Relaxed point defects in CdSnP2 (I-42d)

Each is one defect in a periodic cell, named by the atoms that it adds and removes. Nearby atoms may have rearranged, and its site needn't be the most stable one. Unless it was free, the lattice is the bulk crystal's, which may come from another functional.

One P vacancy (Cd12P23Sn12, charge -3), relaxed in r2SCAN:
47
Lattice="2.9667 -8.9 -5.7976 2.9667 8.9 -5.7976 8.9 -2.9667 5.7976" pbc="T T T"
Cd 6.008 2.494 -8.993
Cd 5.951 -2.897 -8.722
P 4.499 -4.478 -7.314
P 7.479 -1.439 -7.248
P 4.451 1.37 -7.201
Cd 2.982 -3.052 -5.802
Cd 8.882 -3.013 -5.781
Sn 5.955 -0.092 -5.791
Cd 2.987 2.971 -5.797
Sn 5.679 -6.222 -5.723
Cd 3.105 -8.324 -5.362
P 7.295 -4.546 -4.438
P 13.351 -4.368 -4.436
P 7.408 1.462 -4.402
P 4.527 4.466 -4.378
P 4.479 -1.52 -4.316
P 10.479 -1.518 -4.347
Sn 5.694 -8.588 -3.023
Sn 5.959 2.942 -2.95
Cd 8.819 -5.956 -2.904
Sn 5.945 -3.07 -2.944
Sn 11.886 -3.029 -2.886
Cd 8.926 -0.017 -2.925
Cd 2.968 -0.005 -2.838
P 4.404 -4.555 -1.591
P 10.431 -10.305 -1.458
P 7.4 -1.57 -1.479
P 4.473 1.589 -1.488
P 10.401 1.559 -1.466
P 7.437 4.407 -1.492
P 7.461 -7.546 -1.412
P 10.37 -4.448 -1.441
P 1.423 -1.389 -1.256
Cd 6.002 -5.935 -0.054
Sn 3.008 -2.991 -0.071
Sn 8.908 -2.963 -0.009
Cd 5.865 -0.032 -0.048
Sn 8.91 2.993 -0.004
Sn 8.981 -8.858 0.051
P 10.332 -1.47 1.449
P 4.281 -1.426 1.428
P 7.422 1.49 1.39
P 7.454 -4.407 1.46
P 10.416 -7.43 1.606
Cd 5.889 -2.848 2.877
Sn 8.886 0.074 2.874
Sn 8.952 -5.824 2.968

One P vacancy (Cd12P23Sn12, charge -1), relaxed in r2SCAN:
47
Lattice="2.9667 -8.9 -5.7976 2.9667 8.9 -5.7976 8.9 -2.9667 5.7976" pbc="T T T"
Sn 8.573 0.232 -8.775
Cd 6.034 -2.923 -8.677
Cd 5.787 3.1 -8.48
P 4.497 -4.436 -7.331
P 7.512 -1.49 -7.169
P 4.484 1.353 -7.211
Cd 3.016 -2.967 -5.872
Sn 6.003 -0.095 -5.773
Sn 11.842 -0.006 -5.801
Cd 3.012 2.96 -5.777
Sn 5.556 -6.191 -5.743
Cd 8.867 -3.119 -5.735
P 7.222 -4.602 -4.423
P 13.358 -4.431 -4.356
P 10.429 -1.526 -4.354
P 7.395 1.477 -4.356
P 4.553 4.457 -4.357
P 4.493 -1.5 -4.334
Sn 5.976 -3.016 -2.952
Cd 8.831 -5.934 -2.926
Sn 11.876 -2.981 -2.913
Cd 8.913 -0.012 -2.9
Cd 3.052 0.07 -2.9
Sn 5.952 2.945 -2.881
P 10.412 -10.25 -1.492
P 7.425 -7.539 -1.49
P 10.371 -4.412 -1.48
P 1.577 -1.523 -1.455
P 7.402 -1.539 -1.455
P 10.443 1.526 -1.47
P 7.472 4.406 -1.467
P 4.522 -4.408 -1.414
P 4.434 1.607 -1.414
Cd 6.038 -5.997 -0.004
Sn 8.921 -2.948 -0.017
Cd 5.865 -0.009 -0.024
Sn 8.944 2.966 -0.026
Sn 3.054 -2.936 0.054
P 10.382 -7.424 1.42
P 7.451 1.513 1.384
P 7.486 -4.419 1.463
P 10.34 -1.465 1.453
P 4.321 -1.366 1.535
Sn 8.952 -5.91 2.887
Cd 5.914 -2.891 2.873
Sn 8.929 0.112 2.851
Cd 8.797 -3.04 5.594

One P vacancy (Cd12P23Sn12, charge -2, atomic moments summing to 0.5 μB), relaxed in r2SCAN:
47
Lattice="2.9667 -8.9 -5.7976 2.9667 8.9 -5.7976 8.9 -2.9667 5.7976" pbc="T T T"
Sn 8.593 0.209 -8.761
Cd 6.006 2.67 -8.843
Cd 5.968 -2.883 -8.742
P 4.475 -4.437 -7.362
P 7.468 -1.498 -7.183
P 4.472 1.361 -7.222
Sn 5.602 -6.166 -5.799
Sn 5.956 -0.096 -5.775
Cd 3.008 2.968 -5.8
Cd 8.881 -3.084 -5.74
Cd 3.224 -8.423 -5.507
P 7.232 -4.586 -4.427
P 13.391 -4.329 -4.44
P 7.388 1.465 -4.377
P 4.534 4.466 -4.37
P 4.465 -1.518 -4.323
P 10.444 -1.526 -4.339
Cd 8.811 -5.962 -2.921
Sn 5.94 -3.045 -2.94
Sn 11.885 -3.019 -2.906
Cd 2.979 0.013 -2.87
Cd 8.909 -0.013 -2.905
Sn 5.946 2.948 -2.917
P 7.422 -7.555 -1.458
P 4.435 -4.505 -1.528
P 10.354 -4.433 -1.47
P 7.384 -1.554 -1.461
P 10.424 1.546 -1.47
P 4.437 1.59 -1.465
P 7.452 4.404 -1.48
P 10.451 -10.296 -1.441
P 1.473 -1.42 -1.301
Sn 8.923 -8.893 0.021
Cd 6.003 -5.963 -0.033
Cd 11.876 -5.983 -0.043
Sn 3.023 -2.971 -0.025
Sn 8.906 -2.957 -0.015
Cd 5.85 -0.008 -0.023
Sn 8.954 3.006 -0.013
P 10.333 -1.465 1.44
P 7.439 1.518 1.374
P 10.409 -7.451 1.515
P 7.478 -4.432 1.46
P 4.3 -1.411 1.492
Cd 5.933 -2.884 2.898
Sn 8.879 0.084 2.851
Sn 8.974 -5.864 2.951

One P vacancy (Cd12P23Sn12, charge -4, atomic moments summing to 0.5 μB), relaxed in r2SCAN:
47
Lattice="2.9667 -8.9 -5.7976 2.9667 8.9 -5.7976 8.9 -2.9667 5.7976" pbc="T T T"
Cd 5.936 -2.922 -8.705
P 4.481 -4.484 -7.285
P 7.468 -1.431 -7.271
P 4.493 1.408 -7.268
Cd 2.964 -3.042 -5.787
Cd 8.896 -2.986 -5.8
Sn 5.951 -0.075 -5.815
Cd 3.009 2.965 -5.819
Sn 5.587 -6.183 -5.564
Cd 3.209 -8.427 -5.342
P 7.323 -4.496 -4.433
P 13.336 -4.386 -4.422
P 10.478 -1.503 -4.361
P 7.402 1.473 -4.409
P 4.525 4.467 -4.374
P 4.478 -1.497 -4.311
Cd 3.15 -6.325 -3.279
Sn 5.604 -8.62 -3.178
Cd 8.801 -5.955 -2.893
Sn 5.952 -3.052 -2.933
Sn 11.884 -3.01 -2.897
Cd 8.926 -0.003 -2.929
Sn 5.932 2.924 -2.921
Cd 2.984 0.016 -2.798
P 4.407 -4.549 -1.596
P 7.391 -7.594 -1.504
P 7.396 -1.543 -1.467
P 10.398 1.564 -1.459
P 7.444 4.395 -1.49
P 10.484 -10.363 -1.421
P 10.365 -4.428 -1.443
P 4.415 1.64 -1.407
P 1.43 -1.368 -1.228
Cd 6.014 -5.96 -0.095
Sn 3.034 -2.976 -0.05
Sn 8.963 -8.856 -0.017
Sn 8.901 -2.954 -0.004
Cd 5.821 -0.029 -0.031
Sn 8.893 2.973 0.016
P 7.46 -4.439 1.432
P 10.345 -1.471 1.447
P 7.411 1.467 1.417
P 4.323 -1.472 1.483
P 10.372 -7.441 1.568
Cd 5.951 -2.888 2.891
Sn 8.89 0.049 2.896
Sn 8.98 -5.828 2.965

One Cd vacancy (Cd11P24Sn12, charge -2), relaxed in r2SCAN:
47
Lattice="2.9667 -8.9 -5.7976 2.9667 8.9 -5.7976 8.9 -2.9667 5.7976" pbc="T T T"
Cd 5.871 -2.877 -8.801
P 4.47 -4.48 -7.293
P 7.407 -1.421 -7.273
P 4.446 1.426 -7.27
Sn 5.877 -5.958 -5.783
Cd 2.975 -2.992 -5.797
Cd 8.905 -2.957 -5.822
Sn 5.914 -0.006 -5.804
Cd 2.968 2.956 -5.793
P 4.405 -7.583 -4.555
P 13.4 -4.288 -4.532
P 7.356 -4.451 -4.37
P 10.434 -1.481 -4.353
P 4.469 -1.469 -4.314
P 7.358 1.482 -4.348
P 4.505 4.458 -4.349
Sn 5.893 -8.853 -2.972
Cd 3.035 -6.037 -3.013
Sn 11.907 -3.019 -2.965
Cd 8.894 -5.937 -2.903
Sn 5.928 -2.98 -2.904
Cd 8.908 -0.002 -2.897
Sn 5.927 2.972 -2.891
Cd 2.868 -0.062 -2.786
P 7.405 -7.477 -1.459
P 4.441 -4.438 -1.479
P 10.393 -4.399 -1.456
P 7.411 -1.543 -1.44
P 4.437 1.538 -1.445
P 10.383 1.536 -1.45
P 7.441 4.387 -1.446
P 10.545 -10.412 -1.266
P 1.343 -1.464 -1.253
Sn 8.932 -8.934 -0.047
Cd 5.956 -5.923 0.013
Sn 8.911 -2.974 0.015
Sn 2.956 -2.95 -0.037
Cd 5.911 -0.004 0.024
Sn 8.953 2.996 0.046
P 7.477 1.484 1.449
P 10.331 -7.433 1.455
P 7.484 -4.451 1.487
P 4.417 -1.519 1.487
P 10.33 -1.484 1.477
Sn 8.971 -5.912 2.954
Cd 6.03 -2.898 3.006
Sn 8.846 -0.032 2.95

One Sn vacancy (Cd12P24Sn11, charge -4), loosely relaxed in r2SCAN:
47
Lattice="2.9667 -8.9 -5.7976 2.9667 8.9 -5.7976 8.9 -2.9667 5.7976" pbc="T T T"
Cd 5.953 -0.009 -11.545
Cd 6.075 -2.833 -8.557
Sn 8.848 -0.126 -8.628
Cd 5.804 2.837 -8.543
P 4.463 -4.479 -7.235
P 7.259 -1.152 -7.053
P 4.576 1.2 -7.028
Cd 8.755 -2.862 -5.924
Cd 3.066 2.907 -5.912
Sn 5.939 -5.96 -5.796
Sn 11.839 0.01 -5.79
Sn 5.947 5.888 -5.799
Cd 3.062 -2.859 -5.668
Cd 8.8 2.816 -5.673
P 7.084 1.309 -4.56
P 4.763 -1.343 -4.549
P 7.352 -4.444 -4.351
P 10.385 -1.482 -4.379
P 4.519 -7.416 -4.299
P 13.285 -4.422 -4.279
P 4.475 4.472 -4.316
Cd 8.77 0.126 -3.06
Sn 5.797 -2.94 -2.981
Cd 3.111 -0.129 -3.044
Sn 6.035 2.907 -3.001
Cd 8.897 -5.91 -2.898
Sn 11.877 2.954 -2.894
Cd 8.893 5.913 -2.902
Sn 11.905 -2.81 -2.817
P 7.412 -7.472 -1.474
P 10.408 -4.394 -1.455
P 7.419 -1.569 -1.523
P 1.517 -1.524 -1.462
P 4.451 1.547 -1.501
P 10.352 1.528 -1.462
P 10.394 -10.327 -1.444
P 4.461 -4.462 -1.431
P 7.382 4.417 -1.422
Cd 5.961 0 -0.078
Sn 8.892 -2.967 -0.033
Sn 8.924 3.02 0.01
P 7.463 -4.484 1.428
P 4.433 -1.481 1.407
P 10.352 -1.499 1.437
P 7.483 1.484 1.436
P 10.363 -7.431 1.459
Sn 8.941 0 2.894

One Sn vacancy (Cd12P24Sn11, charge -3, atomic moments summing to 0.5 μB), loosely relaxed in r2SCAN:
47
Lattice="2.9667 -8.9 -5.7976 2.9667 8.9 -5.7976 8.9 -2.9667 5.7976" pbc="T T T"
Cd 5.959 -0.004 -11.57
Sn 8.843 -0.086 -8.65
Cd 6.022 -2.871 -8.593
Cd 5.865 2.876 -8.589
P 4.45 -4.481 -7.227
P 7.233 -1.186 -7.105
P 4.596 1.243 -7.097
Cd 8.762 -2.861 -5.857
Sn 5.953 -5.952 -5.813
Sn 11.848 0.011 -5.797
Cd 3.051 2.902 -5.828
Sn 5.946 5.895 -5.8
Cd 8.806 2.825 -5.664
Cd 3.061 -2.87 -5.647
P 4.764 -1.336 -4.562
P 7.09 1.324 -4.554
P 10.401 -1.464 -4.353
P 4.519 -7.405 -4.329
P 7.347 -4.441 -4.345
P 13.296 -4.437 -4.316
P 4.493 4.466 -4.31
Sn 5.798 -2.927 -2.98
Cd 3.115 -0.137 -3.042
Cd 8.763 0.126 -3.04
Sn 6.039 2.907 -2.982
Cd 8.898 -5.915 -2.893
Sn 11.874 2.957 -2.885
Cd 8.901 5.915 -2.904
Sn 11.909 -2.879 -2.839
P 10.394 -10.328 -1.451
P 7.404 -7.466 -1.464
P 7.411 -1.564 -1.516
P 1.521 -1.525 -1.464
P 4.455 1.541 -1.504
P 10.366 1.505 -1.452
P 4.474 -4.445 -1.423
P 10.408 -4.407 -1.442
P 7.377 4.439 -1.419
Cd 5.948 -0.005 -0.066
Sn 8.885 -2.968 -0.033
Sn 8.906 3.002 0.006
P 7.464 -4.485 1.43
P 4.42 -1.482 1.426
P 10.344 -1.517 1.45
P 7.471 1.48 1.438
P 10.353 -7.429 1.466
Sn 8.936 0.005 2.895

One interstitial P atom (Cd12P25Sn12, charge +1), relaxed in r2SCAN:
49
Lattice="2.9667 -8.9 -5.7976 2.9667 8.9 -5.7976 8.9 -2.9667 5.7976" pbc="T T T"
Cd 6.977 -2.923 -8.702
Cd 5.93 2.937 -8.716
P 4.026 -4.5 -7.278
P 4.418 1.492 -7.199
P 7.669 -1.216 -7.144
Sn 5.871 -5.85 -5.94
Cd 8.99 -2.989 -5.786
Sn 5.903 0.02 -5.821
Sn 11.858 -0.039 -5.794
Cd 2.986 8.698 -5.652
P 4.806 4.313 -4.574
P 7.362 -4.44 -4.47
P 4.494 -7.39 -4.431
P 4.481 -1.472 -4.387
P 7.459 1.386 -4.398
P 10.45 -1.512 -4.318
P 13.121 -4.638 -4.167
Sn 6.047 -8.77 -2.991
Cd 8.899 -5.883 -2.973
Sn 5.97 -2.962 -3.006
Sn 6.04 2.859 -2.988
Cd 8.925 -0.051 -2.878
Cd 2.89 -0.027 -2.936
Sn 11.825 2.947 -2.901
Cd 8.832 5.887 -2.931
Sn 11.817 -2.929 -2.78
P 4.559 -4.448 -1.582
P 4.363 1.589 -1.588
P 7.52 -7.428 -1.475
P 7.348 -1.508 -1.485
P 7.367 4.355 -1.504
P 10.27 -4.354 -1.442
P 1.486 -1.589 -1.447
P 10.347 1.534 -1.445
P 10.292 -10.558 -1.315
Sn 3.145 -2.983 -0.158
Cd 5.811 0.047 -0.125
Cd 5.963 -5.967 -0.041
Sn 8.789 -2.94 -0.004
Sn 8.765 2.886 -0.032
Cd 11.684 -5.813 0.096
Cd 11.767 0.066 0.089
P 7.423 -4.469 1.448
P 4.432 -1.472 1.398
P 7.325 1.412 1.418
P 10.297 -7.448 1.476
P 10.242 -1.497 1.457
P 10.622 2.221 2.395
Sn 8.632 -0.199 2.895

One interstitial P atom (Cd12P25Sn12, charge +3), relaxed in r2SCAN:
49
Lattice="2.9667 -8.9 -5.7976 2.9667 8.9 -5.7976 8.9 -2.9667 5.7976" pbc="T T T"
Cd 5.989 -0.008 -11.523
Cd 5.773 -3.031 -8.733
Sn 8.883 -0.04 -8.709
P 4.557 1.279 -7.419
P 7.356 -1.496 -7.346
P 4.441 -4.497 -7.128
Sn 5.961 -5.945 -5.757
Cd 8.81 -2.867 -5.799
Sn 5.97 -0.084 -5.839
Cd 8.916 2.942 -5.796
Cd 2.932 -2.985 -5.704
Sn 11.832 -0.024 -5.721
Cd 3.714 2.749 -5.713
P 7.377 -4.42 -4.366
P 4.489 -1.477 -4.359
P 7.34 1.479 -4.396
P 4.534 -7.415 -4.335
P 13.26 -4.384 -4.334
P 10.348 -1.469 -4.315
P 4.561 4.579 -4.32
Cd 3.032 -5.916 -2.93
Sn 5.888 -2.998 -2.917
Sn 11.75 -2.981 -2.915
Cd 8.742 -0.068 -2.93
Cd 3.073 0.043 -2.89
Sn 5.963 2.996 -2.938
Sn 11.919 2.929 -2.816
Cd 8.634 -5.773 -2.672
P 7.283 4.625 -1.575
P 7.369 -1.612 -1.452
P 1.506 -1.471 -1.463
P 4.485 1.607 -1.465
P 7.401 -7.552 -1.428
P 10.387 -4.454 -1.411
P 4.459 -4.425 -1.433
P 10.053 1.619 -1.442
P 10.3 -10.447 -1.329
Cd 5.911 -0.013 -0.104
Sn 8.73 3.372 -0.076
Sn 8.836 -3.038 -0.003
Sn 3.044 -2.896 -0.044
P 10.039 0.834 0.682
P 7.923 1.208 1.112
P 4.44 -1.416 1.418
P 10.246 -1.34 1.362
P 10.314 -7.456 1.506
P 7.467 -4.524 1.518
Cd 5.962 -2.914 2.789
Sn 8.851 -0.071 3.222

One interstitial P atom (Cd12P25Sn12, charge -1), loosely relaxed in r2SCAN:
49
Lattice="2.9667 -8.9 -5.7976 2.9667 8.9 -5.7976 8.9 -2.9667 5.7976" pbc="T T T"
Cd 5.901 -2.871 -8.776
P 4.522 -4.501 -7.33
P 7.439 -1.444 -7.253
P 4.514 1.564 -7.108
Cd 3.094 -2.867 -5.976
Sn 5.923 -5.932 -5.794
Cd 8.925 -2.976 -5.821
Sn 5.993 0.01 -5.811
Cd 8.858 2.976 -5.778
Sn 5.913 5.888 -5.801
Cd 3.046 2.759 -5.406
P 4.484 -7.447 -4.368
P 7.358 -4.422 -4.352
P 4.511 -1.439 -4.372
P 10.411 -1.436 -4.406
P 7.38 1.496 -4.311
P 4.59 4.455 -4.219
P 13.178 -4.204 -4.133
Sn 5.944 -8.912 -2.917
Cd 2.956 -5.904 -2.946
Sn 5.924 -2.929 -2.915
Cd 8.882 0.016 -2.918
Cd 8.926 5.901 -2.893
Cd 8.801 -5.854 -2.773
Sn 11.822 -2.702 -2.761
Cd 2.974 -0.068 -2.817
Sn 6.011 2.966 -2.822
P 10.927 1.07 -1.879
P 10.39 -10.355 -1.463
P 4.456 -4.391 -1.479
P 1.454 -1.6 -1.464
P 7.363 -7.472 -1.411
P 10.366 -4.285 -1.438
P 7.4 -1.486 -1.449
P 4.455 1.536 -1.429
P 7.473 4.389 -1.387
P 10.912 2.191 -0.055
Sn 8.929 -8.899 -0.043
Sn 8.833 -2.949 0.016
Cd 5.904 0.003 0.038
Cd 11.812 5.858 -0.002
Sn 8.735 3.124 0.351
P 10.54 -7.408 1.19
P 7.464 -4.479 1.432
P 4.399 -1.529 1.454
P 10.24 -1.591 1.577
P 7.298 1.502 1.604
Sn 9.06 -6.023 2.666
Sn 8.868 0.033 2.907

One interstitial P atom (Cd12P25Sn12, charge -3), loosely relaxed in r2SCAN:
49
Lattice="2.9667 -8.9 -5.7976 2.9667 8.9 -5.7976 8.9 -2.9667 5.7976" pbc="T T T"
Cd 5.882 -3.067 -8.767
Sn 8.956 -0.064 -8.683
P 7.315 -1.407 -7.327
P 4.425 1.497 -7.257
P 4.464 -4.57 -7.223
Cd 3.016 -2.887 -5.89
Cd 8.785 -2.94 -5.9
Sn 5.918 5.765 -5.862
Sn 5.977 -5.917 -5.753
Sn 11.927 -0.09 -5.819
Sn 5.905 0.043 -5.823
Cd 3.088 8.56 -5.633
P 4.574 -7.517 -4.366
P 13.181 -4.6 -4.359
P 4.616 -1.547 -4.389
P 10.431 -1.527 -4.39
P 7.399 1.509 -4.408
P 4.431 4.356 -4.425
P 7.345 -4.414 -4.322
Cd 9.051 -5.858 -3.025
Cd 9.22 0.247 -3.009
Sn 5.963 2.995 -2.96
Cd 3.031 -5.99 -2.946
Sn 11.945 -2.971 -2.927
Cd 3.164 -0.09 -2.927
Sn 6.198 -2.769 -2.718
P 7.349 4.594 -1.688
P 4.509 -4.411 -1.555
P 7.503 -7.504 -1.478
P 10.373 -4.275 -1.453
P 1.62 -1.578 -1.518
P 4.489 1.591 -1.451
P 10.445 1.908 -1.522
P 10.462 -10.656 -1.177
P 7.854 -0.641 -0.978
Cd 11.714 0.137 -0.195
Cd 5.978 -5.911 -0.074
Sn 9.008 -2.728 0.024
Cd 5.578 -0.115 0.031
P 8.637 0.92 0.427
Sn 7.971 3.372 0.454
P 10.484 -7.47 1.303
P 7.628 -4.412 1.296
P 4.319 -1.689 1.475
P 10.561 -1.505 1.561
P 7.128 0.739 2.034
Sn 9.061 -5.967 2.748
Cd 6.147 -3.002 2.814
Sn 8.99 -0.361 3.188

One interstitial P atom (Cd12P25Sn12, charge +2, atomic moments summing to 0.5 μB), loosely relaxed in r2SCAN:
49
Lattice="2.9667 -8.9 -5.7976 2.9667 8.9 -5.7976 8.9 -2.9667 5.7976" pbc="T T T"
Cd 7.036 -2.879 -8.686
P 4.128 -4.466 -7.325
P 4.44 1.479 -7.218
P 7.66 -1.192 -7.098
Sn 5.915 -5.885 -5.921
Sn 5.883 0.03 -5.781
Sn 11.853 -0.018 -5.794
Cd 8.974 -2.99 -5.736
Cd 3.002 8.754 -5.714
P 4.721 4.277 -4.533
P 4.48 -7.371 -4.424
P 7.332 -4.435 -4.436
P 4.462 -1.48 -4.378
P 7.44 1.413 -4.38
P 10.474 -1.517 -4.318
P 13.163 -4.63 -4.194
Sn 6.035 -8.75 -2.975
Cd 8.896 -5.889 -2.978
Sn 5.926 -2.964 -2.971
Cd 2.957 -5.938 -2.92
Cd 8.911 -0.069 -2.895
Cd 2.885 -0.031 -2.937
Sn 6.03 2.852 -2.93
Sn 11.835 2.947 -2.929
Cd 8.849 5.896 -2.919
Sn 11.825 -2.94 -2.773
P 4.377 1.541 -1.557
P 7.507 -7.411 -1.467
P 4.512 -4.447 -1.531
P 10.273 -4.368 -1.455
P 1.469 -1.586 -1.458
P 7.349 -1.52 -1.487
P 10.361 1.515 -1.483
P 7.367 4.38 -1.472
P 10.307 -10.498 -1.337
Sn 3.082 -2.974 -0.124
Cd 5.82 -0.006 -0.092
Sn 8.784 2.864 -0.071
Cd 5.955 -5.956 -0.027
Sn 8.787 -2.957 -0.013
Cd 11.749 -0.004 0.023
Cd 11.711 -5.821 0.056
P 10.317 -7.438 1.449
P 4.395 -1.486 1.432
P 10.245 -1.515 1.443
P 7.332 1.421 1.404
P 7.419 -4.465 1.452
P 10.636 2.194 2.282
Sn 8.66 -0.179 2.86

One interstitial P atom (Cd12P25Sn12, charge -2, atomic moments summing to 0.5 μB), loosely relaxed in r2SCAN:
49
Lattice="2.9667 -8.9 -5.7976 2.9667 8.9 -5.7976 8.9 -2.9667 5.7976" pbc="T T T"
Cd 5.934 -3.119 -8.735
Cd 5.96 2.951 -8.674
Sn 8.91 -0.073 -8.639
P 7.354 -1.495 -7.267
P 4.405 1.435 -7.272
P 4.441 -4.563 -7.227
Cd 3.053 -2.907 -5.877
Sn 5.917 5.759 -5.85
Cd 8.833 -3.021 -5.787
Sn 11.9 -0.056 -5.773
Sn 5.879 -0.028 -5.83
Sn 5.942 -5.903 -5.737
Cd 3.118 8.729 -5.647
P 7.365 1.495 -4.463
P 13.314 -4.559 -4.356
P 10.43 -1.54 -4.368
P 4.465 4.313 -4.397
P 4.557 -7.459 -4.289
P 7.356 -4.45 -4.278
P 4.593 -1.559 -4.345
P 10.027 -7.896 -3.809
Cd 9.071 0.178 -3.07
Cd 3.099 -0.054 -2.96
Sn 11.898 -3.026 -2.941
Sn 5.962 2.91 -2.929
Cd 8.91 -5.841 -2.822
Sn 6.238 -2.736 -2.674
P 10.682 1.669 -1.7
P 7.367 4.527 -1.605
P 4.523 -4.375 -1.545
P 1.622 -1.536 -1.459
P 4.407 1.598 -1.451
P 7.427 -7.527 -1.397
P 10.425 -4.339 -1.432
P 10.404 -10.588 -1.205
P 7.777 -0.434 -0.96
Sn 9.102 3.183 -0.429
Sn 8.791 -2.743 -0.177
Cd 5.945 -5.873 -0.029
Cd 11.711 -0.055 0.008
Cd 5.502 -0.038 0.092
P 8.593 0.985 0.482
P 10.479 -7.441 1.334
P 7.556 -4.408 1.352
P 4.278 -1.664 1.494
P 10.337 -1.611 1.539
Sn 9.135 -5.818 2.698
Cd 6.068 -2.95 2.821
Sn 8.891 -0.263 3.146

One interstitial Sn atom (Cd12P24Sn13, charge +4), loosely relaxed in r2SCAN:
49
Lattice="2.9667 -8.9 -5.7976 2.9667 8.9 -5.7976 8.9 -2.9667 5.7976" pbc="T T T"
Cd 6.059 -3.043 -8.38
P 4.546 1.412 -7.251
P 4.413 -4.52 -7.23
P 7.453 -1.372 -7.186
Sn 5.913 -5.904 -5.753
Cd 2.975 -2.953 -5.786
Cd 8.904 2.901 -5.802
Cd 8.869 -2.931 -5.719
Sn 5.926 -0.021 -5.713
Cd 2.992 2.672 -5.744
Sn 2.924 5.889 -5.584
P 13.177 -4.372 -4.522
P 4.605 4.394 -4.43
P 4.508 -7.395 -4.314
P 7.37 -4.437 -4.342
P 4.462 -1.508 -4.299
P 10.515 -1.53 -4.338
P 7.382 1.486 -4.291
Cd 8.86 -0.168 -2.968
Cd 3.016 0.102 -2.964
Sn 5.937 -8.886 -2.897
Cd 2.964 -5.909 -2.922
Cd 8.838 -5.917 -2.873
Sn 5.961 -2.968 -2.902
Cd 8.903 5.907 -2.919
Sn 11.841 -2.939 -2.752
Sn 5.918 2.816 -2.767
P 10.341 -10.303 -1.544
P 4.535 -4.482 -1.509
P 7.271 4.497 -1.527
P 7.41 -7.483 -1.442
P 10.371 -4.444 -1.43
P 1.43 -1.689 -1.369
P 7.401 -1.533 -1.425
P 4.384 1.485 -1.354
P 10.355 1.633 -1.405
Cd 11.866 -11.597 -0.049
Sn 8.899 -8.919 -0.043
Sn 3.239 -3.019 -0.028
Sn 8.871 -2.999 -0.033
Cd 5.941 -0.034 0.026
Sn 8.588 3.031 -0.047
P 10.359 -7.466 1.388
P 7.408 -4.446 1.4
P 4.428 -1.466 1.491
P 10.244 -1.53 1.488
P 7.375 1.497 1.472
Sn 8.878 -5.964 2.679
Sn 8.866 0.048 2.865

One interstitial Sn atom (Cd12P24Sn13, charge +2), loosely relaxed in r2SCAN:
49
Lattice="2.9667 -8.9 -5.7976 2.9667 8.9 -5.7976 8.9 -2.9667 5.7976" pbc="T T T"
Cd 5.99 -2.709 -8.383
P 4.689 1.215 -7.475
P 4.368 -4.553 -7.248
P 7.597 -1.362 -7.118
Cd 3.328 2.701 -6.134
Sn 5.924 -5.95 -5.815
Sn 11.788 -0.015 -5.765
Cd 2.962 8.836 -5.768
Cd 8.918 -3.011 -5.681
Sn 6.005 -0.029 -5.731
P 4.49 -7.436 -4.394
P 13.24 -4.524 -4.384
P 4.485 -1.482 -4.364
P 4.479 4.446 -4.402
P 7.322 -4.469 -4.336
P 10.404 -1.489 -4.274
P 7.39 1.516 -4.322
Cd 3.029 -5.875 -3.004
Sn 5.96 -8.858 -2.934
Cd 8.868 -5.928 -2.896
Sn 5.9 -2.97 -2.903
Sn 11.828 -3.039 -2.922
Cd 2.957 0.009 -2.933
Sn 5.868 2.918 -2.926
Cd 8.868 -0.016 -2.848
P 7.277 4.488 -1.567
P 4.42 -4.403 -1.455
P 1.445 -1.51 -1.509
P 7.374 -1.539 -1.451
P 4.419 1.515 -1.463
P 7.413 -7.456 -1.449
P 10.36 -4.419 -1.446
P 10.38 1.553 -1.448
P 10.226 -10.482 -1.346
Sn 2.936 -2.92 -0.082
Sn 8.694 3.057 -0.143
Cd 5.919 -5.921 -0.024
Cd 11.837 -5.923 0.013
Sn 8.875 -2.964 -0.039
Cd 5.907 -0.009 -0.019
P 10.307 -7.431 1.42
P 7.449 -4.443 1.419
P 4.354 -1.477 1.405
P 10.304 -1.454 1.433
Sn 10.677 1.38 1.372
P 7.41 1.477 1.445
Sn 8.888 -5.926 2.841
Cd 5.88 -2.976 2.789
Sn 8.676 -0.154 3.016

One interstitial Sn atom (Cd12P24Sn13, charge +3, atomic moments summing to 0.6 μB), loosely relaxed in r2SCAN:
49
Lattice="2.9667 -8.9 -5.7976 2.9667 8.9 -5.7976 8.9 -2.9667 5.7976" pbc="T T T"
Sn 8.9 -0.015 -8.687
Cd 5.952 -2.996 -8.427
P 4.41 -4.546 -7.203
P 7.434 -1.399 -7.194
P 4.499 1.434 -7.246
Sn 5.931 -5.933 -5.762
Cd 2.976 -2.942 -5.804
Cd 2.958 2.769 -5.766
Cd 8.914 2.911 -5.827
Cd 8.868 -2.95 -5.742
Sn 5.928 -0.005 -5.749
Sn 2.962 5.938 -5.661
P 4.517 -7.416 -4.313
P 7.371 -4.451 -4.341
P 13.205 -4.437 -4.335
P 4.482 -1.498 -4.33
P 10.45 -1.485 -4.346
P 7.385 1.492 -4.329
P 4.581 4.415 -4.347
Cd 8.837 -0.103 -2.956
Cd 3.015 0.078 -2.963
Cd 2.962 -5.931 -2.918
Cd 8.858 -5.913 -2.865
Sn 5.96 -2.963 -2.916
Cd 8.897 5.882 -2.893
Sn 11.795 -2.892 -2.793
Sn 5.951 2.845 -2.802
P 10.344 -10.347 -1.501
P 7.417 -7.493 -1.456
P 4.523 -4.47 -1.514
P 1.517 -1.625 -1.476
P 10.341 1.604 -1.461
P 7.325 4.45 -1.469
P 10.364 -4.41 -1.427
P 7.395 -1.526 -1.434
P 4.416 1.49 -1.385
Cd 11.846 -11.674 0.008
Sn 8.89 -8.926 -0.039
Sn 3.206 -3.03 -0.009
Sn 8.867 -2.973 -0.022
Cd 5.926 -0.031 0.025
Sn 8.652 3.001 0.026
P 10.37 -7.471 1.372
P 7.409 -4.443 1.395
P 4.435 -1.487 1.498
P 10.264 -1.511 1.48
P 7.382 1.463 1.499
Sn 8.898 -5.96 2.665
Sn 8.869 0.009 2.9
